Relaxed point defects in CaAl2O4 (P21/c)

Each is one defect in a periodic cell, named by the atoms that it adds and removes. Nearby atoms may have rearranged, and its site needn't be the most stable one. Unless it was free, the lattice is the bulk crystal's, which may come from another functional.

O in place of one Ca atom (Al32Ca15O65, charge +2), loosely relaxed in r2SCAN:
112
Lattice="7.9375 -8.6045 0.0002 -7.9375 -8.6045 -0.0002 -7.043 0 -10.2349" pbc="T T T"
O -13.57 -8.076 -9.91
O -11.048 -9.335 -9.813
O -5.404 -8.027 -9.838
O -5.062 -5.064 -9.782
O -3.255 -9.926 -9.671
O -4.38 -13.181 -9.646
O -5.648 -2.247 -9.558
O -5.923 -10.776 -9.402
Al -9.281 -9.392 -9.103
Al -1.679 -9.407 -9.121
O -3.381 -14.044 -8.972
Al -8.964 -12.443 -8.961
Al -4.813 -9.487 -9.039
Al -12.848 -9.38 -9.02
Ca -7.122 -6.661 -9.008
Al -9.017 -3.653 -9.021
Ca -7.332 -15.411 -8.823
Al -5.79 -3.813 -8.795
Al -5.756 -12.333 -8.682
Ca -3.525 -6.579 -8.688
O -7.338 -13.029 -8.583
O -7.484 -4.329 -8.54
O -2.412 -13.26 -8.162
O -9.264 -10.86 -8.198
O -9.029 -7.942 -8.234
O -1.207 -10.774 -8.113
O -1.56 -7.956 -8.138
O -2.017 -4.966 -8.081
O -4.459 -9.075 -7.365
O -4.543 -0.572 -7.356
O -5.732 -15.083 -7.17
O -5.625 -6.505 -7.181
O -5.135 -12.226 -7.055
O -5.178 -3.649 -7.147
O 0.737 -8.793 -6.832
O -7.111 -8.886 -6.557
Ca -3.161 -2.185 -6.555
Ca -3.188 -10.788 -6.499
Al -0.874 -8.153 -6.511
Al -8.688 -8.126 -6.523
Al 2.321 -8.082 -6.474
Al -1.922 -13.899 -6.353
Ca 0.506 -11.081 -6.431
Al -5.562 -8.104 -6.419
Al -1.802 -5.257 -6.36
Ca -7.395 -11.138 -6.326
Al -5.063 -13.8 -6.225
Al -5.052 -5.143 -6.228
O -8.653 -6.468 -5.951
O -3.424 -5.666 -5.861
O -0.75 -6.545 -5.838
O -3.458 -14.29 -5.732
O -1.361 -12.362 -5.676
O -1.274 -3.754 -5.574
O -1.712 -9.288 -5.47
O -9.662 -9.21 -5.537
O -5.282 -7.965 -4.689
O 2.58 -7.974 -4.742
O -5.812 -13.494 -4.646
O -5.786 -4.879 -4.636
O -3.661 -2.914 -4.474
O -3.617 -11.57 -4.279
O -6.34 -10.746 -4.328
O 1.53 -10.706 -4.343
Al -1.962 -12.11 -4.018
Al -2.057 -3.461 -4.021
Ca -7.599 -6.146 -3.907
Al -5.254 -3.339 -3.918
Al -5.259 -12.024 -3.845
Al -1.438 -9.155 -3.752
Al -9.391 -9.098 -3.807
Ca 0.333 -6.117 -3.824
Al -6.213 -9.112 -3.741
Al 1.706 -9.074 -3.712
Ca -3.821 -6.444 -3.739
Ca -3.972 -15.055 -3.619
O -7.804 -8.404 -3.466
O 0.102 -8.42 -3.39
O -1.639 -13.569 -3.085
O -1.993 -4.976 -3.115
O -1.483 -2.105 -3.06
O -1.398 -10.769 -3.023
O 5.392 -8.105 -2.864
O -2.605 -8.196 -2.816
O 3.013 -12.18 -2.207
O -5.016 -12.347 -2.128
O -5.613 -9.291 -2.079
O 2.394 -9.236 -2.086
O 1.984 -6.415 -2.11
O -5.422 -6.346 -1.885
Ca -3.472 -10.734 -1.678
O 0.258 -4.238 -1.677
Ca 4.431 -10.494 -1.602
Al -1.388 -4.79 -1.467
Al -1.138 -13.427 -1.374
Al 2.215 -13.354 -1.259
O 0.547 -12.883 -1.325
Ca 0.311 -10.504 -1.342
Al 1.86 -4.85 -1.294
Ca 0.152 -1.863 -1.332
Al -2.152 -7.846 -1.177
Al 5.715 -7.685 -1.177
Al -5.549 -7.868 -1.086
Al 2.502 -7.765 -1.117
O -1.111 -15.039 -0.736
O -1.414 -6.376 -0.722
O 4.11 -7.259 -0.624
O -2.111 -12.277 -0.463
O -2.213 -3.594 -0.487
O -1.49 -9.28 -0.442
O 6.263 -9.186 -0.391
O -3.864 -8.035 -0.329

O in place of one Ca atom (Al32Ca15O65, charge +1, atomic moments summing to 0.9 μB), loosely relaxed in r2SCAN:
112
Lattice="7.9375 -8.6045 0.0002 -7.9375 -8.6045 -0.0002 -7.043 0 -10.2349" pbc="T T T"
O -13.54 -8.14 -9.915
O -5.394 -8.038 -9.834
O -5.049 -5.04 -9.801
O -4.401 -13.2 -9.668
O -11.148 -9.736 -9.701
O -3.242 -9.937 -9.648
O -5.85 -2.259 -9.496
O -5.908 -10.784 -9.398
Al -9.47 -9.389 -9.13
Al -1.663 -9.407 -9.115
O -3.351 -14.035 -8.993
Al -12.818 -9.477 -9.031
Al -4.804 -9.494 -9.027
Ca -7.172 -6.756 -8.98
Al -9.005 -3.673 -9.01
Ca -7.268 -15.459 -8.858
Al -8.935 -12.415 -8.943
Al -5.846 -3.851 -8.794
Al -5.754 -12.348 -8.688
Ca -3.519 -6.538 -8.704
O -7.323 -13.073 -8.611
O -7.517 -4.425 -8.514
O -2.434 -13.231 -8.152
O -9.129 -10.828 -8.166
O -9.153 -7.95 -8.22
O -1.172 -10.778 -8.124
O -1.56 -7.945 -8.144
O -2.033 -4.905 -8.059
O -4.466 -9.1 -7.346
O -4.594 -0.628 -7.335
O -5.721 -15.096 -7.166
O -5.587 -6.51 -7.205
O -5.188 -3.671 -7.162
O -5.135 -12.237 -7.061
O 0.722 -8.777 -6.813
O -7.122 -8.836 -6.63
Ca -3.136 -2.205 -6.611
Ca -3.17 -10.807 -6.516
Al -8.722 -8.132 -6.539
Al -0.882 -8.139 -6.51
Al 2.322 -8.098 -6.472
Ca 0.539 -11.065 -6.445
Al -5.563 -8.099 -6.424
Al -1.908 -13.903 -6.336
Ca -7.413 -11.085 -6.349
Al -1.799 -5.241 -6.347
Al -5.063 -13.806 -6.225
Al -5.047 -5.151 -6.232
O -8.658 -6.486 -5.922
O -0.756 -6.536 -5.832
O -3.418 -5.66 -5.841
O -3.453 -14.291 -5.732
O -1.343 -12.36 -5.676
O -1.251 -3.75 -5.556
O -1.716 -9.285 -5.48
O -9.635 -9.243 -5.527
O 2.591 -7.978 -4.737
O -5.311 -7.943 -4.693
O -5.81 -13.499 -4.644
O -5.793 -4.887 -4.648
O -3.659 -2.926 -4.514
O -3.613 -11.582 -4.334
O -6.317 -10.729 -4.344
O 1.548 -10.714 -4.347
Al -1.962 -12.096 -4.018
Al -2.06 -3.454 -4.019
Al -5.246 -12.018 -3.861
Ca -7.574 -6.182 -3.851
Al -5.242 -3.354 -3.933
Al -9.39 -9.104 -3.797
Al -1.432 -9.142 -3.761
Ca 0.322 -6.125 -3.813
Al -6.184 -9.109 -3.712
Al 1.724 -9.088 -3.709
Ca -3.848 -6.424 -3.703
Ca -3.979 -15.034 -3.617
O -7.795 -8.451 -3.423
O 0.123 -8.436 -3.402
O -1.647 -13.556 -3.081
O -1.989 -4.96 -3.103
O -1.418 -10.751 -3.021
O -1.519 -2.099 -3.035
O -2.549 -8.127 -2.856
O 5.408 -8.07 -2.878
O -4.971 -12.363 -2.151
O -4.885 -3.638 -2.231
O -5.541 -9.282 -2.076
O 2.407 -9.241 -2.076
O 1.979 -6.408 -2.107
O -5.612 -6.367 -1.942
O 0.29 -4.173 -1.715
Ca -3.499 -10.69 -1.593
Ca 4.424 -10.527 -1.575
Al -1.336 -4.772 -1.47
Al -1.143 -13.404 -1.371
Al 2.175 -13.367 -1.283
O 0.531 -12.823 -1.342
Ca 0.234 -10.454 -1.29
Al 1.869 -4.827 -1.31
Ca 0.16 -1.793 -1.312
Al -2.165 -7.781 -1.183
Al 5.712 -7.667 -1.186
Al 2.497 -7.76 -1.117
Al -5.448 -7.865 -1.041
O -1.256 -6.374 -0.774
O -1.109 -15.023 -0.746
O 4.106 -7.246 -0.631
O -2.194 -3.609 -0.477
O -2.101 -12.262 -0.445
O -1.556 -9.244 -0.429
O 6.25 -9.166 -0.395
O -3.79 -7.695 -0.426
